Relaxed structures from a DFT study of these cases:
- the reaction OH* + EtSH → SEt* + H2O (EtSH = ethanethiol) on amorphous Al2O3 with 7.2 OH per nm²
- the reaction EtSH → SEt* + H* (by S-H scission; EtSH = ethanethiol) on amorphous Al2O3 with 7.2 OH per nm²
- ethanethiol adsorbed on amorphous Al2O3 with 7.2 OH per nm²

They can include metastable forms and reference structures, such as a clean host or a free molecule. Learned potentials proposed many of the starting structures, and made any amorphous part.

A slab (Al36C2H20O61S), relaxed in r2SCAN+rVV10 with the first 52 atoms held:
120
Lattice="10.3634 0 0 -0.0736 10.699 0 0 0 30" pbc="T T F"
H 0.559 4.656 6
H 9.607 0.713 6.198
H 5.632 10.403 6.731
O 0.467 5.129 6.828
O 9.748 10.666 6.761
H 9.216 6.821 7.071
O 5.081 10.394 7.52
H 5.85 3.325 7.611
H 1.074 0.032 7.696
O 8.667 6.339 7.703
O 9.895 2.857 7.856
O 7.309 9.059 7.923
O 7.394 1.112 8.008
O 5.21 2.731 8.013
O 2.407 3.369 8.13
Al 9.449 4.684 8.081
Al 1.776 5.05 8.104
O 2.843 6.349 8.106
Al 8.641 10.293 8.097
O 1.708 0.529 8.281
Al 1.059 2.227 8.485
Al 5.694 1.061 8.626
O 7.882 4.029 8.639
O 9.609 8.793 8.656
Al 8.473 2.212 8.85
Al 5.698 9.097 8.78
Al 8.071 7.672 8.858
O 3.776 9.044 9.201
Al 3.864 3.176 9.336
O 0.419 4.942 9.326
O 9.387 0.712 9.424
Al 3.141 7.388 9.432
O 4.031 1.361 9.509
O 6.329 7.542 9.528
Al 2.936 10.63 9.5
O 5.972 10.427 9.972
Al 6.879 4.149 10.114
O 0.801 2.328 10.245
O 5.134 4.168 10.174
Al 10.305 8.272 10.16
O 1.593 7.613 10.329
O 9.011 7.104 10.36
O 7.605 2.534 10.503
O 2.728 4.054 10.619
Al 0.226 0.58 10.739
O 4.096 6.629 10.674
Al 0.954 4.024 10.782
O 1.936 10.629 10.955
O 7.274 5.504 11.122
Al 5.875 6.843 11.183
O 9.971 9.604 11.252
Al 4.009 4.947 11.604
Al 5.895 10.117 11.643
Al 8.887 5.943 11.72
O 10.047 4.548 11.953
Al 8.024 1.817 12.086
Al 1.987 7.263 12.079
O 9.75 1.327 12.209
O 6.377 8.445 12.202
O 4.395 10.528 12.501
O 6.89 0.557 12.581
O 2.479 5.647 12.566
O 5.232 5.975 12.615
O 0.259 7.414 12.647
Al 2.558 10.394 12.685
O 4.522 3.557 12.753
Al 10.1 9.12 12.897
O 2.735 8.53 13.059
O 7.664 3.124 13.189
O 2.316 1.426 13.327
O 8.598 5.931 13.541
O 0.885 10.225 13.53
Al 0.409 1.208 13.704
Al 3.505 2.588 13.829
Al 6.027 3.336 13.762
Al 9.626 4.362 13.812
Al 7.068 8.483 13.885
Al 5.362 0.231 14.037
O 8.816 8.631 13.964
O 0.294 2.916 14.343
Al 2.267 5.346 14.306
Al 5.14 6.138 14.315
Al 9.95 7.017 14.437
O 5.086 1.908 14.492
O 0.549 5.5 14.526
H 1.232 3.256 14.647
O 2.635 3.735 14.801
O 6.629 9.983 14.796
O 9.418 0.916 14.92
O 6.024 4.701 14.889
O 3.494 6.563 14.877
O 6.478 7.148 14.852
Al 2.845 8.33 14.929
O 3.901 9.972 14.909
O 0.978 8.044 15.146
Al 7.614 5.617 15.296
O 8.664 4.127 15.375
Al 8.064 10.649 15.637
Al 9.197 2.504 15.867
O 8.922 6.778 15.949
H 0.736 8.519 15.949
H 3.884 10.093 15.872
O 7.645 1.548 16.376
H 8.661 7.626 16.361
O 3.006 8.612 16.691
O 8.554 9.441 16.794
H 6.98 1.806 17.013
H 6.324 8.118 17.25
O 10.142 2.465 17.305
H 4.731 6.174 17.272
H 2.681 7.935 17.284
H 0.477 3.104 17.436
H 9.013 9.75 17.577
S 6.825 5.179 17.684
C 5.452 6.323 18.08
C 5.879 7.772 18.181
H 7.767 5.77 18.44
H 5.005 8.392 18.381
H 4.996 5.962 19.002
H 6.605 7.911 18.986

A slab (Al36C2H20O61S), relaxed in r2SCAN+rVV10 with the first 52 atoms held:
120
Lattice="10.3634 0 0 -0.0736 10.699 0 0 0 30" pbc="T T F"
H 0.559 4.656 6
H 9.607 0.713 6.198
H 5.632 10.403 6.731
O 0.467 5.129 6.828
O 9.748 10.666 6.761
H 9.216 6.821 7.071
O 5.081 10.394 7.52
H 5.85 3.325 7.611
H 1.074 0.032 7.696
O 8.667 6.339 7.703
O 9.895 2.857 7.856
O 7.309 9.059 7.923
O 7.394 1.112 8.008
O 5.21 2.731 8.013
O 2.407 3.369 8.13
Al 9.449 4.684 8.081
Al 1.776 5.05 8.104
O 2.843 6.349 8.106
Al 8.641 10.293 8.097
O 1.708 0.529 8.281
Al 1.059 2.227 8.485
Al 5.694 1.061 8.626
O 7.882 4.029 8.639
O 9.609 8.793 8.656
Al 8.473 2.212 8.85
Al 5.698 9.097 8.78
Al 8.071 7.672 8.858
O 3.776 9.044 9.201
Al 3.864 3.176 9.336
O 0.419 4.942 9.326
O 9.387 0.712 9.424
Al 3.141 7.388 9.432
O 4.031 1.361 9.509
O 6.329 7.542 9.528
Al 2.936 10.63 9.5
O 5.972 10.427 9.972
Al 6.879 4.149 10.114
O 0.801 2.328 10.245
O 5.134 4.168 10.174
Al 10.305 8.272 10.16
O 1.593 7.613 10.329
O 9.011 7.104 10.36
O 7.605 2.534 10.503
O 2.728 4.054 10.619
Al 0.226 0.58 10.739
O 4.096 6.629 10.674
Al 0.954 4.024 10.782
O 1.936 10.629 10.955
O 7.274 5.504 11.122
Al 5.875 6.843 11.183
O 9.971 9.604 11.252
Al 4.009 4.947 11.604
Al 5.896 10.122 11.642
Al 8.885 5.94 11.72
O 10.046 4.547 11.954
Al 8.029 1.819 12.086
Al 1.992 7.265 12.08
O 9.752 1.324 12.212
O 6.378 8.448 12.195
O 4.394 10.53 12.5
O 6.89 0.564 12.58
O 2.477 5.646 12.565
O 5.234 5.972 12.611
O 0.268 7.424 12.66
Al 2.557 10.394 12.688
O 4.527 3.557 12.753
Al 10.098 9.127 12.898
O 2.745 8.528 13.06
O 7.68 3.123 13.197
O 2.312 1.429 13.324
O 8.6 5.936 13.542
O 0.887 10.223 13.533
Al 0.408 1.205 13.71
Al 3.503 2.59 13.825
Al 6.034 3.33 13.761
Al 9.612 4.361 13.817
Al 7.069 8.483 13.874
Al 5.352 0.232 14.037
O 8.816 8.64 13.967
Al 2.264 5.343 14.305
Al 5.145 6.125 14.311
O 0.28 2.913 14.351
Al 9.962 7.019 14.436
O 5.083 1.909 14.491
O 0.545 5.493 14.527
H 1.216 3.254 14.658
O 2.63 3.732 14.798
O 6.479 7.148 14.834
O 6.616 9.977 14.787
O 9.414 0.907 14.927
O 6.037 4.694 14.886
O 3.503 6.549 14.872
Al 2.867 8.32 14.926
O 3.878 9.99 14.906
O 1.007 8.032 15.162
Al 7.612 5.632 15.305
O 8.659 4.14 15.396
Al 8.046 10.646 15.631
Al 9.185 2.503 15.864
O 8.928 6.8 15.949
H 3.869 10.105 15.87
H 0.816 8.381 16.039
O 7.609 1.555 16.339
H 8.662 7.657 16.339
O 3.081 8.57 16.69
O 8.484 9.456 16.83
H 6.992 1.765 17.038
H 5.524 7.57 17.133
O 10.129 2.423 17.299
H 2.884 7.84 17.277
H 5.585 4.976 17.485
H 9.064 9.762 17.531
H 0.292 3.175 17.566
S 6.758 5.588 17.73
C 6.078 7.264 18.019
H 6.96 7.904 18.084
H 4.367 6.663 19.197
C 5.226 7.334 19.268
H 4.844 8.35 19.386
H 5.791 7.064 20.161

A slab (Al36C2H20O61S), relaxed in r2SCAN+rVV10 with the first 52 atoms held:
120
Lattice="10.3634 0 0 -0.0736 10.699 0 0 0 30" pbc="T T F"
H 0.559 4.656 6
H 9.607 0.713 6.198
H 5.632 10.403 6.731
O 0.467 5.129 6.828
O 9.748 10.666 6.761
H 9.216 6.821 7.071
O 5.081 10.394 7.52
H 5.85 3.325 7.611
H 1.074 0.032 7.696
O 8.667 6.339 7.703
O 9.895 2.857 7.856
O 7.309 9.059 7.923
O 7.394 1.112 8.008
O 5.21 2.731 8.013
O 2.407 3.369 8.13
Al 9.449 4.684 8.081
Al 1.776 5.05 8.104
O 2.843 6.349 8.106
Al 8.641 10.293 8.097
O 1.708 0.529 8.281
Al 1.059 2.227 8.485
Al 5.694 1.061 8.626
O 7.882 4.029 8.639
O 9.609 8.793 8.656
Al 8.473 2.212 8.85
Al 5.698 9.097 8.78
Al 8.071 7.672 8.858
O 3.776 9.044 9.201
Al 3.864 3.176 9.336
O 0.419 4.942 9.326
O 9.387 0.712 9.424
Al 3.141 7.388 9.432
O 4.031 1.361 9.509
O 6.329 7.542 9.528
Al 2.936 10.63 9.5
O 5.972 10.427 9.972
Al 6.879 4.149 10.114
O 0.801 2.328 10.245
O 5.134 4.168 10.174
Al 10.305 8.272 10.16
O 1.593 7.613 10.329
O 9.011 7.104 10.36
O 7.605 2.534 10.503
O 2.728 4.054 10.619
Al 0.226 0.58 10.739
O 4.096 6.629 10.674
Al 0.954 4.024 10.782
O 1.936 10.629 10.955
O 7.274 5.504 11.122
Al 5.875 6.843 11.183
O 9.971 9.604 11.252
Al 4.009 4.947 11.604
Al 5.89 10.12 11.64
Al 8.893 5.934 11.701
O 10.054 4.549 11.952
Al 8.016 1.818 12.087
Al 1.986 7.269 12.085
O 9.741 1.323 12.213
O 6.377 8.445 12.188
O 4.389 10.529 12.494
O 6.887 0.557 12.574
O 2.476 5.651 12.567
O 5.232 5.973 12.624
O 0.261 7.417 12.661
Al 2.553 10.393 12.688
O 4.519 3.565 12.756
Al 10.095 9.12 12.897
O 2.727 8.534 13.073
O 7.636 3.126 13.18
O 2.313 1.419 13.328
O 8.61 5.923 13.514
O 0.874 10.225 13.537
Al 0.398 1.206 13.713
Al 3.497 2.588 13.817
Al 6.012 3.334 13.774
Al 9.671 4.357 13.81
Al 7.062 8.495 13.868
Al 5.351 0.232 14.036
O 8.815 8.62 13.97
O 0.309 2.92 14.307
Al 2.267 5.354 14.309
Al 5.12 6.141 14.329
O 5.072 1.911 14.486
O 0.548 5.514 14.539
Al 9.955 7.035 14.466
H 1.237 3.248 14.643
O 2.639 3.742 14.786
O 6.486 7.139 14.806
O 6.621 9.981 14.77
O 9.413 0.924 14.944
O 6.038 4.71 14.918
O 3.482 6.574 14.883
O 3.892 9.972 14.902
Al 2.844 8.345 14.953
Al 7.636 5.623 15.093
O 0.967 8.056 15.186
O 8.648 4.126 15.348
Al 8.049 10.631 15.64
Al 9.126 2.497 15.884
O 8.849 6.727 15.944
H 3.963 10.153 15.856
H 0.724 8.53 15.99
O 7.59 1.516 16.362
H 8.575 7.576 16.352
H 2.884 1.408 16.521
O 3.012 8.595 16.721
O 8.55 9.387 16.752
H 6.81 1.663 16.906
H 4.301 3.361 17.198
O 10.17 2.489 17.251
H 2.786 7.858 17.29
C 3.148 1.568 17.569
H 2.604 3.638 17.561
H 0.039 3.323 17.658
H 8.755 9.635 17.655
C 3.469 3.028 17.822
H 3.998 10.034 17.777
S 4.621 0.561 17.985
H 2.31 1.232 18.178
H 3.724 3.196 18.87

A slab (Al36C2H20O61S), relaxed in r2SCAN+rVV10 with the first 52 atoms held:
120
Lattice="10.3634 0 0 -0.0736 10.699 0 0 0 30" pbc="T T F"
H 0.559 4.656 6
H 9.607 0.713 6.198
H 5.632 10.403 6.731
O 0.467 5.129 6.828
O 9.748 10.666 6.761
H 9.216 6.821 7.071
O 5.081 10.394 7.52
H 5.85 3.325 7.611
H 1.074 0.032 7.696
O 8.667 6.339 7.703
O 9.895 2.857 7.856
O 7.309 9.059 7.923
O 7.394 1.112 8.008
O 5.21 2.731 8.013
O 2.407 3.369 8.13
Al 9.449 4.684 8.081
Al 1.776 5.05 8.104
O 2.843 6.349 8.106
Al 8.641 10.293 8.097
O 1.708 0.529 8.281
Al 1.059 2.227 8.485
Al 5.694 1.061 8.626
O 7.882 4.029 8.639
O 9.609 8.793 8.656
Al 8.473 2.212 8.85
Al 5.698 9.097 8.78
Al 8.071 7.672 8.858
O 3.776 9.044 9.201
Al 3.864 3.176 9.336
O 0.419 4.942 9.326
O 9.387 0.712 9.424
Al 3.141 7.388 9.432
O 4.031 1.361 9.509
O 6.329 7.542 9.528
Al 2.936 10.63 9.5
O 5.972 10.427 9.972
Al 6.879 4.149 10.114
O 0.801 2.328 10.245
O 5.134 4.168 10.174
Al 10.305 8.272 10.16
O 1.593 7.613 10.329
O 9.011 7.104 10.36
O 7.605 2.534 10.503
O 2.728 4.054 10.619
Al 0.226 0.58 10.739
O 4.096 6.629 10.674
Al 0.954 4.024 10.782
O 1.936 10.629 10.955
O 7.274 5.504 11.122
Al 5.875 6.843 11.183
O 9.971 9.604 11.252
Al 4.009 4.947 11.604
Al 5.891 10.12 11.641
Al 8.892 5.934 11.699
O 10.055 4.551 11.951
Al 8.016 1.817 12.086
Al 1.989 7.269 12.086
O 9.743 1.324 12.214
O 6.377 8.445 12.188
O 4.391 10.53 12.495
O 6.893 0.552 12.573
O 2.475 5.649 12.569
O 5.234 5.972 12.621
O 0.266 7.423 12.666
Al 2.555 10.394 12.69
O 4.511 3.57 12.765
Al 10.096 9.124 12.898
O 2.733 8.533 13.071
O 7.633 3.123 13.177
O 2.315 1.421 13.334
O 8.614 5.93 13.511
O 0.877 10.226 13.535
Al 0.401 1.208 13.715
Al 3.496 2.589 13.834
Al 6.011 3.335 13.773
Al 9.676 4.363 13.808
Al 7.064 8.499 13.867
Al 5.348 0.231 14.039
O 8.817 8.626 13.972
O 0.309 2.922 14.311
Al 2.27 5.35 14.312
Al 5.125 6.139 14.326
O 5.077 1.911 14.485
O 0.55 5.515 14.539
Al 9.961 7.04 14.465
H 1.237 3.249 14.652
O 2.637 3.74 14.808
O 6.488 7.141 14.804
O 6.621 9.982 14.772
O 9.42 0.924 14.95
O 6.043 4.713 14.914
O 3.488 6.567 14.878
Al 2.854 8.338 14.949
O 3.888 9.971 14.903
Al 7.638 5.628 15.09
O 0.979 8.054 15.186
O 8.648 4.134 15.338
Al 8.049 10.634 15.641
Al 9.123 2.506 15.874
O 8.853 6.733 15.942
H 3.965 10.147 15.859
H 0.77 8.464 16.035
O 7.592 1.525 16.355
H 8.574 7.58 16.35
H 2.566 0.875 16.698
O 3.036 8.56 16.719
O 8.53 9.393 16.764
H 6.801 1.698 16.873
O 10.138 2.538 17.262
H 2.889 7.787 17.265
H 0.102 3.386 17.562
C 2.901 1.135 17.705
H 8.763 9.641 17.659
H 2.951 2.223 17.753
S 4.632 0.576 17.924
H 4.284 9.953 17.85
H 0.964 0.955 18.581
H 1.874 10.172 18.678
C 1.967 0.562 18.752
H 2.294 0.833 19.757

A slab (Al36C2H20O61S), relaxed in r2SCAN+rVV10 with the first 52 atoms held:
120
Lattice="10.3634 0 0 -0.0736 10.699 0 0 0 30" pbc="T T F"
H 0.559 4.656 6
H 9.607 0.713 6.198
H 5.632 10.403 6.731
O 0.467 5.129 6.828
O 9.748 10.666 6.761
H 9.216 6.821 7.071
O 5.081 10.394 7.52
H 5.85 3.325 7.611
H 1.074 0.032 7.696
O 8.667 6.339 7.703
O 9.895 2.857 7.856
O 7.309 9.059 7.923
O 7.394 1.112 8.008
O 5.21 2.731 8.013
O 2.407 3.369 8.13
Al 9.449 4.684 8.081
Al 1.776 5.05 8.104
O 2.843 6.349 8.106
Al 8.641 10.293 8.097
O 1.708 0.529 8.281
Al 1.059 2.227 8.485
Al 5.694 1.061 8.626
O 7.882 4.029 8.639
O 9.609 8.793 8.656
Al 8.473 2.212 8.85
Al 5.698 9.097 8.78
Al 8.071 7.672 8.858
O 3.776 9.044 9.201
Al 3.864 3.176 9.336
O 0.419 4.942 9.326
O 9.387 0.712 9.424
Al 3.141 7.388 9.432
O 4.031 1.361 9.509
O 6.329 7.542 9.528
Al 2.936 10.63 9.5
O 5.972 10.427 9.972
Al 6.879 4.149 10.114
O 0.801 2.328 10.245
O 5.134 4.168 10.174
Al 10.305 8.272 10.16
O 1.593 7.613 10.329
O 9.011 7.104 10.36
O 7.605 2.534 10.503
O 2.728 4.054 10.619
Al 0.226 0.58 10.739
O 4.096 6.629 10.674
Al 0.954 4.024 10.782
O 1.936 10.629 10.955
O 7.274 5.504 11.122
Al 5.875 6.843 11.183
O 9.971 9.604 11.252
Al 4.009 4.947 11.604
Al 5.899 10.121 11.639
Al 8.889 5.927 11.701
O 10.066 4.558 11.958
Al 8.009 1.816 12.089
Al 1.991 7.279 12.078
O 9.726 1.309 12.207
O 6.37 8.444 12.186
O 4.393 10.543 12.469
O 6.901 0.541 12.581
O 2.464 5.648 12.559
O 5.237 5.968 12.616
O 0.287 7.454 12.694
Al 2.559 10.399 12.726
O 4.479 3.608 12.813
Al 10.086 9.155 12.902
O 2.765 8.515 13.065
O 7.601 3.117 13.178
O 2.272 1.469 13.269
O 8.625 5.941 13.509
O 0.887 10.235 13.54
Al 0.37 1.223 13.719
Al 3.483 2.558 13.795
Al 6.004 3.342 13.801
Al 9.695 4.358 13.83
Al 7.055 8.514 13.864
Al 5.292 0.232 14.036
O 8.804 8.636 13.96
Al 2.249 5.401 14.29
Al 5.138 6.142 14.317
O 0.189 2.886 14.363
O 5.042 1.916 14.486
Al 9.96 7.062 14.459
O 0.55 5.527 14.559
H 1.6 3.345 14.836
O 2.557 3.719 14.804
O 6.491 7.148 14.796
O 6.537 9.976 14.782
O 3.645 10.146 14.799
O 6.036 4.721 14.93
O 3.498 6.537 14.869
Al 2.863 8.362 14.93
O 9.414 0.828 14.97
Al 7.647 5.646 15.093
O 1.016 8.041 15.214
O 8.638 4.175 15.357
H 3.382 10.596 15.634
Al 9.206 2.516 15.747
Al 7.97 10.662 15.657
O 8.855 6.78 15.941
O 7.57 1.617 16.249
H 0.932 8.146 16.17
H 8.538 7.628 16.322
O 3.182 8.515 16.663
H 6.86 1.914 16.819
O 8.303 9.416 16.82
H 1.641 2.006 17.148
H 3.32 7.698 17.143
O 10.146 2.551 17.223
H 0.834 9.936 17.229
S 2.859 1.403 17.293
H 8.93 9.612 17.519
H 10.196 3.406 17.653
C 0.864 10.326 18.248
H 0.183 0.412 18.329
C 2.317 0.185 18.542
H 2.993 10.096 18.501
H 0.628 9.518 18.948
H 2.348 0.667 19.52

A slab (Al36C2H20O61S), relaxed in r2SCAN+rVV10 with the first 52 atoms held:
120
Lattice="10.3634 0 0 -0.0736 10.699 0 0 0 30" pbc="T T F"
H 0.559 4.656 6
H 9.607 0.713 6.198
H 5.632 10.403 6.731
O 0.467 5.129 6.828
O 9.748 10.666 6.761
H 9.216 6.821 7.071
O 5.081 10.394 7.52
H 5.85 3.325 7.611
H 1.074 0.032 7.696
O 8.667 6.339 7.703
O 9.895 2.857 7.856
O 7.309 9.059 7.923
O 7.394 1.112 8.008
O 5.21 2.731 8.013
O 2.407 3.369 8.13
Al 9.449 4.684 8.081
Al 1.776 5.05 8.104
O 2.843 6.349 8.106
Al 8.641 10.293 8.097
O 1.708 0.529 8.281
Al 1.059 2.227 8.485
Al 5.694 1.061 8.626
O 7.882 4.029 8.639
O 9.609 8.793 8.656
Al 8.473 2.212 8.85
Al 5.698 9.097 8.78
Al 8.071 7.672 8.858
O 3.776 9.044 9.201
Al 3.864 3.176 9.336
O 0.419 4.942 9.326
O 9.387 0.712 9.424
Al 3.141 7.388 9.432
O 4.031 1.361 9.509
O 6.329 7.542 9.528
Al 2.936 10.63 9.5
O 5.972 10.427 9.972
Al 6.879 4.149 10.114
O 0.801 2.328 10.245
O 5.134 4.168 10.174
Al 10.305 8.272 10.16
O 1.593 7.613 10.329
O 9.011 7.104 10.36
O 7.605 2.534 10.503
O 2.728 4.054 10.619
Al 0.226 0.58 10.739
O 4.096 6.629 10.674
Al 0.954 4.024 10.782
O 1.936 10.629 10.955
O 7.274 5.504 11.122
Al 5.875 6.843 11.183
O 9.971 9.604 11.252
Al 4.009 4.947 11.604
Al 5.894 10.121 11.643
Al 8.886 5.939 11.718
O 10.047 4.545 11.953
Al 8.026 1.818 12.086
Al 1.993 7.265 12.078
O 9.751 1.325 12.213
O 6.374 8.448 12.2
O 4.393 10.533 12.502
O 6.889 0.562 12.578
O 2.479 5.647 12.566
O 5.234 5.973 12.614
O 0.268 7.421 12.654
Al 2.556 10.394 12.685
O 4.523 3.558 12.756
Al 10.097 9.124 12.896
O 2.744 8.53 13.057
O 7.672 3.124 13.194
O 2.314 1.426 13.328
O 8.601 5.93 13.537
O 0.887 10.222 13.53
Al 0.406 1.201 13.712
Al 3.504 2.587 13.829
Al 6.03 3.334 13.764
Al 9.621 4.357 13.813
Al 7.067 8.487 13.882
Al 5.353 0.231 14.04
O 8.815 8.63 13.958
Al 2.267 5.346 14.306
Al 5.146 6.134 14.315
O 0.287 2.909 14.354
Al 9.961 7.018 14.428
O 5.085 1.91 14.494
O 0.546 5.492 14.525
H 1.23 3.253 14.649
O 2.626 3.73 14.799
O 6.482 7.15 14.845
O 6.624 9.986 14.791
O 9.417 0.904 14.934
O 6.033 4.7 14.89
O 3.502 6.554 14.875
Al 2.861 8.322 14.924
O 3.896 9.975 14.912
O 1.001 8.029 15.148
Al 7.619 5.626 15.288
O 8.668 4.135 15.383
Al 8.046 10.652 15.648
Al 9.195 2.505 15.867
O 8.927 6.798 15.938
H 3.908 10.058 15.881
H 0.832 8.354 16.04
H 8.652 7.658 16.317
O 7.633 1.563 16.367
O 3.028 8.583 16.691
O 8.484 9.44 16.825
H 6.95 1.826 16.982
O 10.123 2.459 17.318
H 2.933 7.829 17.272
H 0.519 3.03 17.423
H 9.071 9.732 17.525
H 5.711 6.155 17.604
S 6.761 5.316 17.675
H 9.651 5.526 18
H 7.918 7.29 18.408
C 7.806 6.287 18.818
C 9.142 5.579 18.963
H 9.019 4.563 19.34
H 9.77 6.133 19.663
H 7.277 6.346 19.769

A slab (Al36H14O61), relaxed in r2SCAN+rVV10 with the first 52 atoms held:
111
Lattice="10.3634 0 0 -0.0736 10.699 0 0 0 30" pbc="T T F"
H 0.559 4.656 6
H 9.607 0.713 6.199
H 5.632 10.403 6.731
O 0.467 5.129 6.829
O 9.748 10.666 6.761
H 9.216 6.821 7.071
O 5.081 10.394 7.52
H 5.85 3.325 7.611
H 1.074 0.032 7.696
O 8.667 6.339 7.703
O 9.895 2.857 7.856
O 7.309 9.059 7.923
O 7.394 1.112 8.008
O 5.21 2.731 8.013
O 2.407 3.369 8.13
Al 9.449 4.684 8.081
Al 1.776 5.05 8.104
O 2.843 6.349 8.106
Al 8.641 10.293 8.097
O 1.708 0.529 8.281
Al 1.059 2.227 8.485
Al 5.694 1.061 8.626
O 7.882 4.029 8.639
O 9.609 8.793 8.656
Al 8.473 2.212 8.85
Al 5.698 9.097 8.78
Al 8.071 7.672 8.858
O 3.776 9.044 9.201
Al 3.864 3.176 9.336
O 0.419 4.942 9.326
O 9.387 0.712 9.424
Al 3.141 7.388 9.432
O 4.031 1.361 9.509
O 6.329 7.542 9.528
Al 2.936 10.63 9.5
O 5.972 10.427 9.972
Al 6.879 4.149 10.114
O 0.801 2.328 10.245
O 5.134 4.168 10.174
Al 10.305 8.272 10.16
O 1.593 7.613 10.329
O 9.011 7.104 10.36
O 7.605 2.534 10.503
O 2.728 4.054 10.619
Al 0.226 0.58 10.739
O 4.096 6.629 10.674
Al 0.954 4.024 10.781
O 1.936 10.629 10.955
O 7.274 5.504 11.122
Al 5.875 6.843 11.183
O 9.971 9.604 11.252
Al 4.009 4.947 11.604
Al 5.887 10.123 11.642
Al 8.892 5.933 11.7
O 10.055 4.546 11.953
Al 8.015 1.817 12.089
Al 1.987 7.267 12.083
O 9.744 1.33 12.21
O 6.371 8.449 12.192
O 4.388 10.533 12.501
O 6.89 0.552 12.577
O 2.476 5.649 12.568
O 5.235 5.971 12.621
O 0.266 7.421 12.663
Al 2.552 10.396 12.689
O 4.512 3.569 12.77
Al 10.093 9.123 12.898
O 2.733 8.533 13.064
O 7.63 3.124 13.179
O 2.307 1.427 13.322
O 8.612 5.926 13.511
O 0.876 10.225 13.533
Al 0.397 1.206 13.71
Al 3.492 2.587 13.832
Al 6.011 3.333 13.782
Al 9.673 4.359 13.808
Al 7.061 8.505 13.872
Al 5.342 0.233 14.045
O 8.813 8.618 13.962
O 0.303 2.914 14.342
Al 2.267 5.353 14.312
Al 5.128 6.141 14.325
O 5.07 1.911 14.498
O 0.547 5.511 14.533
Al 9.956 7.037 14.459
H 1.248 3.25 14.658
O 2.622 3.737 14.8
O 6.489 7.144 14.806
O 6.618 9.991 14.786
O 9.394 0.923 14.919
O 6.045 4.715 14.918
O 3.491 6.567 14.878
Al 2.845 8.334 14.934
O 3.881 9.988 14.908
Al 7.641 5.626 15.093
O 0.979 8.043 15.173
O 8.654 4.134 15.341
Al 8.044 10.651 15.652
Al 9.169 2.51 15.863
O 8.853 6.737 15.942
H 3.883 10.064 15.879
H 0.828 8.376 16.066
H 8.571 7.582 16.348
O 7.61 1.557 16.365
O 3.003 8.613 16.691
O 8.493 9.416 16.788
H 7.007 1.767 17.078
O 10.116 2.465 17.292
H 3.01 7.869 17.291
H 0.33 3.188 17.529
H 8.973 9.671 17.577

A slab (Al36C2H18O60S), relaxed in r2SCAN+rVV10 with the first 52 atoms held:
117
Lattice="10.3634 0 0 -0.0736 10.699 0 0 0 30" pbc="T T F"
H 0.559 4.656 6
H 9.607 0.713 6.199
H 5.632 10.403 6.731
O 0.467 5.129 6.829
O 9.748 10.666 6.761
H 9.216 6.821 7.071
O 5.081 10.394 7.52
H 5.85 3.325 7.611
H 1.074 0.032 7.696
O 8.667 6.339 7.703
O 9.895 2.857 7.856
O 7.309 9.059 7.923
O 7.394 1.112 8.008
O 5.21 2.731 8.013
O 2.407 3.369 8.13
Al 9.449 4.684 8.081
Al 1.776 5.05 8.104
O 2.843 6.349 8.106
Al 8.641 10.293 8.097
O 1.708 0.529 8.281
Al 1.059 2.227 8.485
Al 5.694 1.061 8.626
O 7.882 4.029 8.639
O 9.609 8.793 8.656
Al 8.473 2.212 8.85
Al 5.698 9.097 8.78
Al 8.071 7.672 8.858
O 3.776 9.044 9.201
Al 3.864 3.176 9.336
O 0.419 4.942 9.326
O 9.387 0.712 9.424
Al 3.141 7.388 9.432
O 4.031 1.361 9.509
O 6.329 7.542 9.528
Al 2.936 10.63 9.5
O 5.972 10.427 9.972
Al 6.879 4.149 10.114
O 0.801 2.328 10.245
O 5.134 4.168 10.174
Al 10.305 8.272 10.16
O 1.593 7.613 10.329
O 9.011 7.104 10.36
O 7.605 2.534 10.503
O 2.728 4.054 10.619
Al 0.226 0.58 10.739
O 4.096 6.629 10.674
Al 0.954 4.024 10.781
O 1.936 10.629 10.955
O 7.274 5.504 11.122
Al 5.875 6.843 11.183
O 9.971 9.604 11.252
Al 4.009 4.947 11.604
Al 5.891 10.124 11.643
Al 8.891 5.934 11.699
O 10.052 4.548 11.949
Al 8.019 1.818 12.088
Al 1.986 7.268 12.083
O 9.747 1.326 12.212
O 6.374 8.447 12.189
O 4.39 10.529 12.503
O 6.897 0.553 12.574
O 2.474 5.65 12.566
O 5.234 5.972 12.621
O 0.263 7.423 12.664
Al 2.553 10.392 12.689
O 4.516 3.568 12.771
Al 10.091 9.125 12.898
O 2.733 8.53 13.065
O 7.641 3.122 13.188
O 2.309 1.424 13.319
O 8.608 5.926 13.511
O 0.878 10.223 13.533
Al 0.407 1.205 13.71
Al 3.491 2.587 13.831
Al 6.014 3.327 13.784
Al 9.669 4.359 13.802
Al 7.058 8.5 13.869
O 8.81 8.622 13.965
Al 5.331 0.227 14.053
O 0.297 2.916 14.325
Al 2.264 5.352 14.309
Al 5.126 6.134 14.326
O 5.068 1.909 14.496
O 0.543 5.512 14.528
Al 9.956 7.04 14.458
H 1.243 3.249 14.658
O 2.612 3.735 14.787
O 6.487 7.14 14.806
O 6.611 9.983 14.78
O 9.409 0.912 14.933
O 6.049 4.71 14.917
O 3.49 6.562 14.878
Al 2.844 8.329 14.937
O 3.867 9.993 14.91
Al 7.64 5.628 15.094
O 0.978 8.041 15.177
O 8.661 4.138 15.351
Al 8.038 10.643 15.643
Al 9.165 2.505 15.85
O 8.854 6.738 15.941
H 3.86 10.074 15.881
H 0.831 8.368 16.074
O 7.584 1.561 16.32
H 8.571 7.581 16.353
O 3.006 8.605 16.692
O 8.481 9.418 16.79
H 6.993 1.77 17.044
H 0.372 4.812 17.034
H 3.039 7.864 17.295
H 8.915 9.671 17.606
S 0.091 2.485 17.651
C 0.264 4.286 17.983
H 8.534 4.755 18.222
H 1.199 4.389 18.536
C 9.468 4.854 18.78
H 9.625 5.918 18.98
H 9.352 4.332 19.731
